Relaxed point defects in B3N3H2C4 (R3m)

Each is one defect in a periodic cell, named by the atoms that it adds and removes. Nearby atoms may have rearranged, and its site needn't be the most stable one. Unless it was free, the lattice is the bulk crystal's, which may come from another functional.

One C vacancy (B36C47H24N36, charge -2, atomic moments summing to 1.2 μB), loosely relaxed in r2SCAN+rVV10:
143
Lattice="7.5196 4.3415 0 7.5196 -4.3415 0 3.7598 -0.7236 -16.5244" pbc="T T T"
N 8.768 -3.481 -13.372
B 8.776 -2.038 -13.354
B 13.788 -2.039 -13.353
N 7.53 -1.31 -13.362
N 15.033 -1.31 -13.363
N 6.277 0.86 -13.37
B 10.018 -4.227 -13.333
N 11.282 -3.493 -13.307
B 11.282 -2.052 -13.317
B 6.258 -2.025 -13.33
N 5.04 -1.303 -13.326
N 10.031 -1.322 -13.335
N 12.534 -1.321 -13.335
B 5.025 0.115 -13.334
B 7.534 0.137 -13.34
B 10.048 0.136 -13.276
B 12.515 0.137 -13.275
B 15.031 0.137 -13.34
N 8.78 0.858 -13.3
N 13.785 0.858 -13.298
B 8.787 2.317 -13.331
N 10.006 3.037 -13.325
N 11.281 0.839 -13.202
B 11.283 2.336 -12.819
H 11.287 2.464 -11.601
H 7.534 -2.942 -10.605
H 10.068 -2.945 -10.603
H 12.534 -2.943 -10.6
H 6.229 -0.776 -10.604
H 8.787 -0.752 -10.603
H 13.809 -0.756 -10.603
H 16.369 -0.781 -10.605
H 11.3 -0.747 -10.601
H 7.544 1.398 -10.603
H 10.056 1.429 -10.582
H 12.537 1.431 -10.585
C 7.541 -2.94 -9.499
C 10.058 -2.943 -9.498
C 12.542 -2.942 -9.495
C 6.243 -0.766 -9.499
C 8.785 -0.759 -9.498
C 11.299 -0.759 -9.496
C 13.813 -0.76 -9.498
C 16.354 -0.769 -9.5
C 7.538 1.401 -9.497
C 10.053 1.417 -9.481
C 12.543 1.417 -9.484
C 8.805 -3.664 -9.015
C 11.301 -3.575 -8.968
C 5.056 -1.526 -8.967
C 7.531 -1.491 -9.016
C 10.042 -1.484 -9.013
C 12.557 -1.484 -9.012
C 15.066 -1.491 -9.014
C 6.276 0.679 -9.014
C 8.787 0.678 -9.004
C 11.298 0.682 -9
C 13.811 0.679 -9.006
C 10.019 2.812 -8.964
C 8.797 -3.661 -7.461
C 5.024 -1.488 -7.455
C 7.535 -1.49 -7.459
C 10.045 -1.487 -7.456
C 12.554 -1.487 -7.455
C 3.781 0.682 -7.46
C 6.282 0.68 -7.459
C 13.81 0.681 -7.452
C 7.544 2.852 -7.458
C 10.055 2.852 -7.454
C 8.789 0.681 -7.449
C 11.3 0.681 -7.446
C 6.289 -2.214 -6.957
C 8.793 -2.212 -6.973
C 11.299 -2.206 -6.955
C 2.53 -0.04 -6.969
C 5.031 -0.04 -6.967
C 7.535 -0.044 -6.968
C 10.044 -0.042 -6.962
C 12.557 -0.042 -6.963
C 15.065 -0.043 -6.969
C 6.287 2.13 -6.971
C 8.791 2.128 -6.955
C 11.3 2.128 -6.954
H 8.789 -2.214 -5.866
H 2.525 -0.032 -5.861
H 5.034 -0.033 -5.86
H 7.529 -0.048 -5.861
H 10.039 -0.048 -5.855
H 12.562 -0.045 -5.855
H 15.071 -0.045 -5.862
H 6.292 2.13 -5.864
H 6.305 -2.22 -5.848
H 11.298 -2.184 -5.847
H 8.772 2.122 -5.847
H 11.301 2.122 -5.846
B 8.932 -3.531 -3.242
N 7.677 -2.808 -3.242
N 10.183 -2.808 -3.244
B 5.172 -1.361 -3.243
B 7.679 -1.361 -3.242
B 10.185 -1.36 -3.242
B 12.692 -1.36 -3.242
N 3.917 -0.637 -3.244
N 6.423 -0.637 -3.242
N 8.929 -0.637 -3.244
N 11.436 -0.637 -3.242
N 13.943 -0.637 -3.246
B 3.918 0.81 -3.244
B 6.425 0.81 -3.241
B 8.932 0.81 -3.242
B 11.439 0.81 -3.242
B 13.945 0.811 -3.243
N 5.17 1.534 -3.244
N 7.676 1.533 -3.241
N 10.183 1.534 -3.243
N 12.689 1.534 -3.243
B 7.678 2.981 -3.243
B 10.185 2.981 -3.243
N 8.93 3.704 -3.245
N 8.555 -3.671 -0.045
B 7.301 -2.948 -0.035
B 9.807 -2.948 -0.035
N 4.796 -1.5 -0.05
N 7.303 -1.5 -0.046
N 9.809 -1.5 -0.048
N 12.315 -1.501 -0.04
B 3.54 -0.777 -0.036
B 6.048 -0.776 -0.034
B 8.554 -0.776 -0.033
B 11.061 -0.777 -0.035
B 13.57 -0.777 -0.02
N 3.542 0.67 -0.047
N 6.049 0.671 -0.038
N 8.555 0.671 -0.039
N 11.062 0.67 -0.047
N 13.569 0.67 -0.047
B 4.795 1.395 -0.03
B 7.301 1.396 -0.02
B 9.807 1.394 -0.031
B 12.315 1.394 -0.037
N 7.303 2.841 -0.04
N 9.809 2.841 -0.043
B 8.553 3.564 -0.018

One C vacancy (B36C47H24N36, charge +1, atomic moments summing to 0.6 μB), loosely relaxed in r2SCAN+rVV10:
143
Lattice="7.5196 4.3415 0 7.5196 -4.3415 0 3.7598 -0.7236 -16.5244" pbc="T T T"
N 10.037 -4.289 -16.522
N 12.543 -4.289 -16.522
B 8.784 -3.564 -16.521
B 11.291 -3.564 -16.521
B 13.797 -3.564 -16.522
N 6.278 -2.119 -16.521
N 8.784 -2.119 -16.521
N 11.29 -2.118 -16.521
N 13.797 -2.119 -16.522
N 16.303 -2.119 -16.522
B 5.025 -1.394 -16.521
B 7.531 -1.393 -16.521
B 10.037 -1.393 -16.521
B 12.544 -1.393 -16.522
B 15.05 -1.393 -16.522
B 17.557 -1.393 -16.522
N 7.531 0.052 -16.522
N 10.037 0.053 -16.521
N 12.544 0.052 -16.521
N 15.05 0.052 -16.522
B 8.784 0.777 -16.522
B 11.291 0.778 -16.521
B 13.797 0.777 -16.521
N 11.291 2.223 -16.522
B 10.028 -4.358 -13.222
N 8.775 -3.633 -13.213
N 11.281 -3.633 -13.212
B 6.267 -2.187 -13.223
B 8.774 -2.187 -13.222
B 11.28 -2.188 -13.22
B 13.787 -2.187 -13.222
N 5.015 -1.462 -13.214
N 7.521 -1.462 -13.213
N 10.028 -1.462 -13.21
N 12.534 -1.462 -13.21
N 15.041 -1.462 -13.213
B 5.014 -0.017 -13.222
B 7.52 -0.017 -13.223
B 10.027 -0.016 -13.222
B 12.535 -0.016 -13.222
B 15.041 -0.017 -13.223
N 6.268 0.709 -13.213
N 8.774 0.708 -13.213
N 11.281 0.708 -13.213
N 13.788 0.709 -13.213
B 8.775 2.154 -13.223
B 11.281 2.154 -13.223
N 10.028 2.879 -13.214
H 7.53 -2.887 -10.627
H 10.037 -2.89 -10.609
H 12.52 -2.89 -10.609
H 3.759 -0.728 -10.624
H 6.257 -0.718 -10.623
H 8.772 -0.716 -10.64
H 11.279 -0.72 -10.623
H 13.784 -0.717 -10.64
H 16.3 -0.719 -10.623
H 10.025 1.449 -10.626
H 12.531 1.449 -10.626
H 7.507 1.455 -10.627
C 7.526 -2.887 -9.524
C 10.031 -2.895 -9.505
C 12.526 -2.895 -9.505
C 3.76 -0.729 -9.519
C 6.258 -0.718 -9.519
C 8.754 -0.708 -9.537
C 11.278 -0.714 -9.52
C 13.803 -0.708 -9.536
C 16.3 -0.718 -9.519
C 10.023 1.447 -9.522
C 12.534 1.446 -9.522
C 7.512 1.455 -9.523
C 8.776 -3.614 -9.025
C 11.278 -3.626 -9.011
C 5.012 -1.453 -9.025
C 7.517 -1.442 -9.031
C 10.031 -1.443 -9.028
C 12.526 -1.443 -9.028
C 15.04 -1.441 -9.031
C 6.262 0.728 -9.025
C 8.765 0.73 -9.031
C 11.278 0.727 -9.027
C 13.793 0.73 -9.031
C 10.026 2.889 -9.026
C 8.789 -3.617 -7.474
C 5.019 -1.453 -7.473
C 7.514 -1.433 -7.481
C 9.888 -1.345 -7.549
C 12.671 -1.345 -7.55
C 3.76 0.662 -7.471
C 6.249 0.723 -7.475
C 8.75 0.739 -7.481
C 11.278 0.727 -7.477
C 13.808 0.738 -7.481
C 7.526 2.909 -7.482
C 10.019 2.89 -7.474
H 11.279 -2.642 -7.068
C 6.272 -2.177 -6.976
C 8.804 -2.176 -6.972
C 2.504 -0.018 -6.969
C 5.013 -0.019 -6.968
C 7.512 0.007 -6.98
C 10.032 -0.003 -6.978
C 12.523 -0.005 -6.978
C 15.045 0.007 -6.981
C 6.233 2.165 -6.972
C 8.764 2.166 -6.975
C 11.278 2.164 -6.978
H 6.279 -2.177 -5.872
H 8.808 -2.144 -5.871
H 2.5 -0.02 -5.865
H 5.018 -0.021 -5.865
H 7.514 0.004 -5.876
H 10.008 -0.024 -5.877
H 12.548 -0.025 -5.877
H 15.043 0.004 -5.877
H 6.23 2.199 -5.871
H 8.758 2.167 -5.872
H 11.279 2.166 -5.874
B 8.764 -3.646 -3.287
N 7.511 -2.92 -3.297
N 10.017 -2.92 -3.305
B 5.003 -1.474 -3.284
B 7.511 -1.475 -3.286
B 10.019 -1.475 -3.296
B 12.523 -1.476 -3.297
N 6.258 -0.751 -3.294
N 8.765 -0.75 -3.303
N 3.75 -0.749 -3.295
N 11.272 -0.748 -3.309
N 13.777 -0.75 -3.304
B 3.751 0.696 -3.294
B 6.257 0.694 -3.287
B 8.764 0.696 -3.287
B 11.27 0.697 -3.289
B 13.777 0.696 -3.287
N 5.005 1.42 -3.305
N 7.511 1.42 -3.297
N 10.017 1.421 -3.297
N 12.525 1.421 -3.297
B 7.51 2.866 -3.286
B 10.017 2.867 -3.284
N 8.763 3.592 -3.294

One C vacancy (B36C47H24N36, charge -1, atomic moments summing to 0.6 μB), loosely relaxed in r2SCAN+rVV10:
143
Lattice="7.5196 4.3415 0 7.5196 -4.3415 0 3.7598 -0.7236 -16.5244" pbc="T T T"
N 10.029 -4.189 -16.5
N 12.535 -4.189 -16.502
B 8.777 -3.465 -16.491
B 11.282 -3.465 -16.489
B 13.788 -3.465 -16.493
N 6.27 -2.019 -16.501
N 8.776 -2.019 -16.506
N 11.282 -2.018 -16.503
N 13.788 -2.018 -16.507
N 16.295 -2.019 -16.501
B 5.015 -1.294 -16.474
B 7.522 -1.293 -16.492
B 10.029 -1.292 -16.488
B 12.535 -1.292 -16.488
B 15.043 -1.294 -16.492
B 17.551 -1.295 -16.473
N 7.523 0.153 -16.506
N 10.029 0.152 -16.493
N 12.535 0.152 -16.493
N 15.042 0.152 -16.506
B 8.777 0.878 -16.487
B 11.283 0.88 -16.472
B 13.789 0.878 -16.487
N 11.283 2.323 -16.496
B 9.965 -4.233 -13.311
N 8.715 -3.487 -13.344
N 11.228 -3.499 -13.285
B 11.229 -2.058 -13.293
B 6.203 -2.031 -13.313
B 8.723 -2.044 -13.329
B 13.733 -2.045 -13.329
N 4.984 -1.31 -13.315
N 7.476 -1.318 -13.337
N 9.978 -1.326 -13.305
N 12.48 -1.325 -13.307
N 14.981 -1.318 -13.333
B 4.971 0.109 -13.317
B 7.479 0.129 -13.317
B 9.994 0.131 -13.251
B 12.463 0.132 -13.252
B 14.979 0.129 -13.315
N 6.223 0.854 -13.346
N 8.725 0.852 -13.272
N 13.733 0.851 -13.274
B 8.734 2.31 -13.306
N 9.954 3.03 -13.301
N 11.228 0.835 -13.178
B 11.232 2.33 -12.806
H 11.244 2.466 -11.58
H 7.531 -2.987 -10.645
H 10.067 -2.977 -10.643
H 12.529 -2.977 -10.644
H 6.191 -0.82 -10.647
H 8.777 -0.791 -10.645
H 11.296 -0.783 -10.638
H 13.82 -0.791 -10.645
H 16.407 -0.823 -10.645
H 7.546 1.355 -10.644
H 10.068 1.391 -10.617
H 12.528 1.391 -10.618
C 7.537 -2.983 -9.54
C 10.05 -2.975 -9.539
C 12.547 -2.973 -9.54
C 6.204 -0.804 -9.545
C 8.772 -0.8 -9.541
C 11.297 -0.799 -9.534
C 13.824 -0.798 -9.541
C 16.392 -0.807 -9.543
C 7.54 1.358 -9.539
C 10.059 1.365 -9.518
C 12.534 1.368 -9.518
C 8.807 -3.706 -9.052
C 7.508 -1.536 -9.054
C 12.56 -1.521 -9.05
C 15.084 -1.535 -9.054
C 6.269 0.637 -9.052
C 11.299 -3.573 -8.996
C 5.013 -1.583 -8.992
C 10.035 -1.522 -9.05
C 8.783 0.632 -9.039
C 11.297 0.632 -9.028
C 13.812 0.636 -9.04
C 10.061 2.753 -8.991
C 8.796 -3.702 -7.499
C 5.012 -1.534 -7.483
C 7.527 -1.531 -7.5
C 10.04 -1.527 -7.493
C 12.556 -1.527 -7.494
C 3.778 0.647 -7.493
C 6.28 0.639 -7.499
C 8.787 0.639 -7.487
C 11.298 0.634 -7.475
C 13.809 0.639 -7.488
C 7.548 2.811 -7.5
C 10.061 2.807 -7.482
C 6.286 -2.257 -6.994
C 8.787 -2.253 -7.01
C 11.298 -2.241 -6.991
C 2.529 -0.08 -7.005
C 5.028 -0.08 -7.006
C 7.531 -0.085 -7.006
C 10.039 -0.085 -6.993
C 12.557 -0.085 -6.994
C 15.065 -0.085 -7.007
C 6.289 2.088 -7.01
C 8.789 2.084 -6.993
C 11.297 2.079 -6.972
H 6.294 -2.257 -5.887
H 8.78 -2.252 -5.903
H 11.299 -2.221 -5.883
H 2.525 -0.073 -5.898
H 5.032 -0.073 -5.899
H 7.524 -0.09 -5.899
H 10.031 -0.092 -5.887
H 12.566 -0.093 -5.887
H 15.071 -0.089 -5.9
H 6.295 2.089 -5.903
H 8.781 2.085 -5.886
H 11.299 2.073 -5.866
B 8.769 -3.613 -3.226
N 7.517 -2.887 -3.232
N 10.023 -2.887 -3.232
B 5.009 -1.441 -3.225
B 7.517 -1.442 -3.226
B 10.024 -1.441 -3.225
B 12.529 -1.442 -3.226
N 3.756 -0.716 -3.232
N 6.263 -0.718 -3.231
N 8.77 -0.717 -3.232
N 11.277 -0.715 -3.231
N 13.783 -0.717 -3.233
B 3.756 0.73 -3.226
B 6.263 0.728 -3.225
B 8.769 0.729 -3.225
B 11.276 0.73 -3.225
B 13.783 0.729 -3.225
N 5.011 1.454 -3.232
N 7.516 1.454 -3.231
N 10.023 1.455 -3.231
N 12.53 1.455 -3.231
B 7.516 2.899 -3.224
B 10.022 2.901 -3.225
N 8.769 3.625 -3.232

One H vacancy (B36C48H23N36, charge -1), relaxed in r2SCAN+rVV10:
143
Lattice="7.5196 4.3415 0 7.5196 -4.3415 0 3.7598 -0.7236 -16.5244" pbc="T T T"
N 10.022 -4.321 -16.515
N 12.528 -4.321 -16.516
B 8.769 -3.597 -16.509
B 11.275 -3.597 -16.51
B 13.781 -3.597 -16.51
N 6.262 -2.151 -16.513
N 8.768 -2.151 -16.512
N 11.275 -2.151 -16.514
N 13.781 -2.151 -16.512
N 16.288 -2.151 -16.511
B 5.008 -1.426 -16.509
B 7.515 -1.426 -16.509
B 10.022 -1.426 -16.508
B 12.528 -1.426 -16.509
B 15.035 -1.426 -16.508
B 17.542 -1.426 -16.508
N 7.515 0.02 -16.512
N 10.021 0.02 -16.511
N 12.528 0.02 -16.511
N 15.035 0.02 -16.512
B 8.768 0.745 -16.508
B 11.275 0.745 -16.508
B 13.782 0.745 -16.509
N 11.275 2.191 -16.514
N 11.284 -3.621 -13.255
N 5.019 -1.453 -13.253
N 7.524 -1.452 -13.258
N 10.03 -1.452 -13.255
N 12.537 -1.452 -13.257
N 15.042 -1.452 -13.259
N 8.777 0.718 -13.258
N 13.79 0.718 -13.256
N 10.027 2.888 -13.253
B 10.034 -4.351 -13.216
N 8.778 -3.623 -13.242
B 6.267 -2.175 -13.247
B 8.776 -2.178 -13.244
B 11.283 -2.181 -13.246
B 13.789 -2.178 -13.248
B 5.013 -0.009 -13.219
B 7.523 -0.006 -13.247
B 10.031 -0.006 -13.241
B 12.535 -0.006 -13.241
B 15.044 -0.006 -13.244
N 6.269 0.718 -13.249
N 11.283 0.72 -13.235
B 8.779 2.166 -13.248
B 11.283 2.17 -13.211
H 7.515 -2.895 -10.643
H 10.028 -2.903 -10.648
H 12.529 -2.902 -10.649
H 6.26 -0.727 -10.649
H 8.772 -0.726 -10.64
H 11.278 -0.73 -10.643
H 13.785 -0.727 -10.64
H 16.298 -0.727 -10.649
H 7.522 1.446 -10.643
H 12.528 1.449 -10.649
H 10.029 1.45 -10.648
C 3.758 -0.727 -9.614
C 7.519 -2.898 -9.536
C 10.03 -2.9 -9.544
C 12.528 -2.899 -9.544
C 6.262 -0.73 -9.544
C 8.772 -0.726 -9.533
C 11.278 -0.727 -9.537
C 13.786 -0.727 -9.533
C 16.295 -0.729 -9.544
C 7.518 1.444 -9.536
C 10.025 1.448 -9.544
C 12.532 1.449 -9.544
C 8.775 -3.622 -9.058
C 11.279 -3.648 -9.083
C 10.026 -1.453 -9.051
C 12.531 -1.452 -9.051
C 4.988 -1.435 -9.084
C 7.516 -1.449 -9.051
C 15.042 -1.449 -9.051
C 6.262 0.719 -9.058
C 8.774 0.724 -9.051
C 11.279 0.725 -9.057
C 13.783 0.724 -9.051
C 10.049 2.906 -9.083
C 8.775 -3.621 -7.501
C 5.011 -1.448 -7.508
C 7.518 -1.449 -7.496
C 10.027 -1.45 -7.496
C 12.531 -1.45 -7.496
C 3.759 0.72 -7.508
C 6.263 0.72 -7.501
C 8.773 0.723 -7.496
C 11.279 0.725 -7.501
C 13.785 0.723 -7.496
C 7.52 2.893 -7.496
C 10.027 2.894 -7.506
C 6.261 -2.168 -7.012
C 8.772 -2.173 -7.011
C 11.279 -2.177 -7.012
C 2.509 -0.002 -7.016
C 5.009 -0.002 -7.017
C 7.518 0 -7.011
C 10.027 0 -7.011
C 12.531 0 -7.011
C 15.04 0 -7.011
C 6.266 2.169 -7.011
C 8.777 2.173 -7.012
C 11.279 2.174 -7.016
H 6.263 -2.171 -5.901
H 8.773 -2.176 -5.903
H 11.279 -2.174 -5.901
H 2.51 -0.001 -5.904
H 5.008 -0.003 -5.905
H 7.515 0 -5.903
H 10.029 0.003 -5.902
H 12.53 0.003 -5.903
H 15.043 0 -5.903
H 6.265 2.165 -5.903
H 8.772 2.169 -5.901
H 11.281 2.173 -5.905
B 8.776 -3.628 -3.25
B 7.523 -1.457 -3.252
B 10.03 -1.457 -3.252
B 12.536 -1.457 -3.252
B 3.763 0.713 -3.25
B 6.269 0.714 -3.251
B 8.776 0.714 -3.25
B 13.789 0.714 -3.251
B 7.523 2.884 -3.251
N 7.523 -2.903 -3.246
N 10.03 -2.902 -3.244
B 5.016 -1.457 -3.249
N 3.763 -0.732 -3.239
N 6.27 -0.732 -3.244
N 8.776 -0.732 -3.247
N 11.283 -0.732 -3.245
N 13.79 -0.732 -3.248
B 11.283 0.714 -3.249
N 5.017 1.439 -3.245
N 7.523 1.439 -3.245
N 10.03 1.439 -3.241
N 12.536 1.439 -3.242
B 10.03 2.885 -3.248
N 8.776 3.61 -3.242

One B vacancy (B35C48H24N36, charge -3), loosely relaxed in r2SCAN+rVV10:
143
Lattice="7.5196 4.3415 0 7.5196 -4.3415 0 3.7598 -0.7236 -16.5244" pbc="T T T"
B 12.541 -1.398 -16.498
B 15.047 -1.372 -16.494
B 17.551 -1.403 -16.483
N 15.048 0.103 -16.493
N 11.278 2.201 -16.47
N 10.045 -4.298 -16.444
B 11.315 -3.593 -16.445
N 13.792 -2.1 -16.423
N 5.036 0.016 -16.298
B 13.768 0.794 -16.223
B 5.019 -1.447 -16.138
N 13.626 2.093 -15.596
B 6.335 -2.155 -14.029
N 7.631 -1.414 -13.581
N 13.889 0.732 -13.456
B 8.851 -2.127 -13.402
N 5.097 -1.407 -13.425
B 7.622 0.003 -13.424
B 10.113 -4.307 -13.255
N 8.867 -3.583 -13.312
B 13.883 -2.155 -13.273
N 10.123 -1.414 -13.253
B 5.108 0.013 -13.336
B 10.129 0.033 -13.294
B 12.65 0.033 -13.336
B 15.122 0.032 -13.344
N 6.368 0.747 -13.325
N 8.872 0.751 -13.269
N 11.382 0.754 -13.302
B 11.392 2.212 -13.322
N 11.373 -3.588 -13.202
B 11.373 -2.143 -13.232
N 12.63 -1.422 -13.211
N 15.136 -1.424 -13.224
B 8.87 2.196 -13.244
N 10.121 2.927 -13.203
H 7.516 -2.899 -10.64
H 10.026 -2.899 -10.636
H 12.532 -2.9 -10.635
H 3.761 -0.729 -10.635
H 6.266 -0.733 -10.64
H 8.772 -0.729 -10.638
H 11.28 -0.728 -10.636
H 13.786 -0.728 -10.636
H 16.293 -0.729 -10.635
H 7.52 1.441 -10.636
H 10.027 1.443 -10.635
H 12.536 1.444 -10.638
C 7.52 -2.9 -9.535
C 10.027 -2.9 -9.532
C 12.533 -2.9 -9.531
C 3.761 -0.729 -9.531
C 6.266 -0.73 -9.535
C 8.772 -0.73 -9.533
C 11.28 -0.729 -9.531
C 13.786 -0.728 -9.531
C 16.293 -0.729 -9.531
C 7.52 1.441 -9.532
C 10.027 1.441 -9.531
C 12.533 1.442 -9.533
C 8.773 -3.622 -9.04
C 11.28 -3.623 -9.039
C 5.014 -1.452 -9.039
C 7.519 -1.452 -9.041
C 10.026 -1.452 -9.04
C 12.533 -1.451 -9.039
C 15.04 -1.451 -9.04
C 6.266 0.718 -9.04
C 8.773 0.718 -9.04
C 11.28 0.72 -9.039
C 13.787 0.72 -9.04
C 10.027 2.89 -9.038
C 8.774 -3.622 -7.485
C 5.013 -1.451 -7.484
C 7.52 -1.451 -7.486
C 10.027 -1.451 -7.485
C 12.533 -1.451 -7.485
C 3.76 0.719 -7.484
C 6.266 0.719 -7.485
C 8.773 0.72 -7.485
C 11.28 0.721 -7.484
C 13.786 0.72 -7.485
C 7.52 2.89 -7.485
C 10.027 2.891 -7.483
C 6.267 -2.173 -6.992
C 8.773 -2.173 -6.993
C 11.28 -2.174 -6.992
C 2.507 -0.002 -6.99
C 5.014 -0.003 -6.99
C 7.52 -0.003 -6.993
C 10.027 -0.002 -6.993
C 12.533 -0.002 -6.992
C 15.04 -0.002 -6.993
C 6.267 2.168 -6.993
C 8.774 2.168 -6.992
C 11.28 2.169 -6.989
H 6.264 -2.17 -5.887
H 8.772 -2.173 -5.889
H 11.28 -2.175 -5.888
H 2.508 -0.003 -5.886
H 5.014 -0.007 -5.886
H 7.519 -0.003 -5.889
H 10.027 -0.002 -5.889
H 12.534 -0.002 -5.888
H 15.04 -0.003 -5.889
H 6.267 2.166 -5.889
H 8.774 2.168 -5.888
H 11.284 2.17 -5.884
N 8.67 -0.769 -3.318
N 11.176 -0.776 -3.264
N 13.682 -0.774 -3.308
B 8.677 0.681 -3.283
N 7.419 1.401 -3.348
B 7.42 2.847 -3.298
N 8.669 3.575 -3.265
B 8.662 -3.661 -3.201
N 7.407 -2.938 -3.21
N 9.913 -2.939 -3.191
B 7.396 -1.481 -3.205
B 9.921 -1.499 -3.244
B 12.428 -1.511 -3.232
B 6.161 0.661 -3.199
B 11.188 0.68 -3.163
B 13.66 0.68 -3.174
N 4.908 1.395 -3.178
N 9.924 1.403 -3.22
N 6.169 -0.762 -3.115
B 9.945 2.862 -3.123
B 3.646 0.658 -2.984
N 12.423 1.38 -3.042
N 3.64 -0.775 -2.941
B 4.928 -1.5 -2.494
N 5.211 -1.567 -0.925
B 6.281 -0.733 -0.406
N 3.732 0.826 -0.372
B 5.054 -2.834 -0.256
N 6.263 0.741 -0.289
B 4.949 1.471 -0.235
B 7.498 1.47 -0.06
N 7.534 -1.413 -0.024
N 12.54 -1.387 -0.025
N 8.771 0.771 -0.003
B 2.567 1.474 -0.009

One B vacancy (B35C48H24N36, charge -2, atomic moments summing to 0.8 μB), loosely relaxed in r2SCAN+rVV10:
143
Lattice="7.5196 4.3415 0 7.5196 -4.3415 0 3.7598 -0.7236 -16.5244" pbc="T T T"
B 11.288 -3.616 -16.495
N 13.78 -2.135 -16.454
B 12.523 -1.421 -16.512
B 15.036 -1.402 -16.52
N 12.526 0.022 -16.509
N 15.035 0.069 -16.509
N 11.265 2.175 -16.476
B 6.247 0.728 -16.424
N 5.003 -0.011 -16.323
B 13.766 0.771 -16.242
B 12.518 2.868 -16.158
N 13.643 2.103 -15.673
B 6.338 -2.152 -14.038
N 7.627 -1.418 -13.614
N 5.088 -1.416 -13.476
N 13.878 0.73 -13.517
N 8.857 -3.592 -13.361
B 8.845 -2.136 -13.433
B 5.098 0.005 -13.36
B 7.613 0 -13.444
B 12.642 0.026 -13.372
B 15.112 0.026 -13.387
N 6.357 0.741 -13.359
B 11.381 2.205 -13.354
B 10.105 -4.314 -13.285
B 13.876 -2.16 -13.296
B 11.365 -2.149 -13.258
N 10.115 -1.421 -13.291
N 15.128 -1.428 -13.266
B 10.124 0.025 -13.322
N 8.866 0.743 -13.304
N 11.376 0.749 -13.341
B 8.861 2.188 -13.271
N 11.364 -3.595 -13.237
N 12.623 -1.428 -13.248
N 10.111 2.919 -13.244
H 7.517 -2.899 -10.641
H 10.026 -2.9 -10.639
H 12.533 -2.901 -10.638
H 3.761 -0.73 -10.638
H 6.266 -0.733 -10.641
H 8.773 -0.73 -10.64
H 11.281 -0.728 -10.638
H 13.787 -0.728 -10.639
H 16.293 -0.729 -10.638
H 7.52 1.44 -10.639
H 10.028 1.442 -10.638
H 12.536 1.444 -10.64
C 7.52 -2.9 -9.535
C 10.027 -2.9 -9.534
C 12.533 -2.901 -9.533
C 3.761 -0.73 -9.534
C 6.267 -0.73 -9.535
C 8.773 -0.73 -9.534
C 11.28 -0.729 -9.533
C 13.787 -0.729 -9.534
C 16.293 -0.73 -9.533
C 7.52 1.441 -9.534
C 10.027 1.441 -9.533
C 12.534 1.441 -9.535
C 8.774 -3.623 -9.043
C 11.28 -3.623 -9.042
C 5.014 -1.452 -9.042
C 7.52 -1.452 -9.043
C 10.027 -1.452 -9.043
C 12.534 -1.452 -9.042
C 15.04 -1.452 -9.042
C 6.267 0.718 -9.043
C 8.774 0.719 -9.043
C 11.281 0.719 -9.042
C 13.787 0.719 -9.043
C 10.027 2.889 -9.042
C 8.773 -3.622 -7.487
C 5.014 -1.452 -7.487
C 7.52 -1.452 -7.488
C 10.027 -1.452 -7.487
C 12.533 -1.452 -7.487
C 3.761 0.719 -7.487
C 6.267 0.718 -7.487
C 8.774 0.719 -7.487
C 11.281 0.719 -7.487
C 13.787 0.72 -7.487
C 7.52 2.89 -7.487
C 10.027 2.89 -7.486
C 6.267 -2.174 -6.994
C 8.773 -2.174 -6.996
C 11.28 -2.174 -6.996
C 2.507 -0.003 -6.995
C 5.014 -0.004 -6.994
C 7.52 -0.004 -6.996
C 10.027 -0.003 -6.996
C 12.534 -0.003 -6.996
C 15.04 -0.003 -6.996
C 6.267 2.167 -6.997
C 8.774 2.167 -6.996
C 11.281 2.167 -6.994
H 6.265 -2.172 -5.889
H 8.773 -2.174 -5.892
H 11.28 -2.176 -5.891
H 2.508 -0.004 -5.89
H 5.014 -0.007 -5.889
H 7.52 -0.005 -5.891
H 10.028 -0.003 -5.891
H 12.534 -0.003 -5.891
H 15.04 -0.003 -5.891
H 6.267 2.165 -5.892
H 8.775 2.167 -5.891
H 11.284 2.169 -5.888
N 8.69 -0.744 -3.271
N 13.698 -0.748 -3.261
N 7.438 1.425 -3.282
B 7.434 2.871 -3.258
B 8.677 -3.639 -3.196
N 7.426 -2.916 -3.168
N 9.936 -2.921 -3.219
B 7.42 -1.459 -3.159
B 9.939 -1.476 -3.245
B 12.445 -1.482 -3.218
N 11.192 -0.751 -3.245
B 6.183 0.685 -3.162
B 8.696 0.705 -3.232
N 4.925 1.419 -3.166
N 9.945 1.427 -3.157
N 8.685 3.598 -3.229
B 3.668 0.677 -3.082
B 11.208 0.704 -3.121
B 13.678 0.705 -3.131
B 9.955 2.883 -3.092
N 6.195 -0.736 -3.042
N 12.442 1.408 -2.98
N 3.656 -0.742 -2.92
B 4.942 -1.466 -2.482
N 5.138 -1.516 -0.836
B 6.269 -0.75 -0.361
B 5.021 -2.848 -0.262
N 6.266 0.711 -0.197
N 12.531 -1.412 -0.069
B 5.022 1.453 -0.119
N 6.264 -3.596 -0.008
N 7.524 -1.441 -0.049
B 13.787 -0.698 -0.009
N 3.752 0.868 -0.041
B 7.501 1.447 -0.025
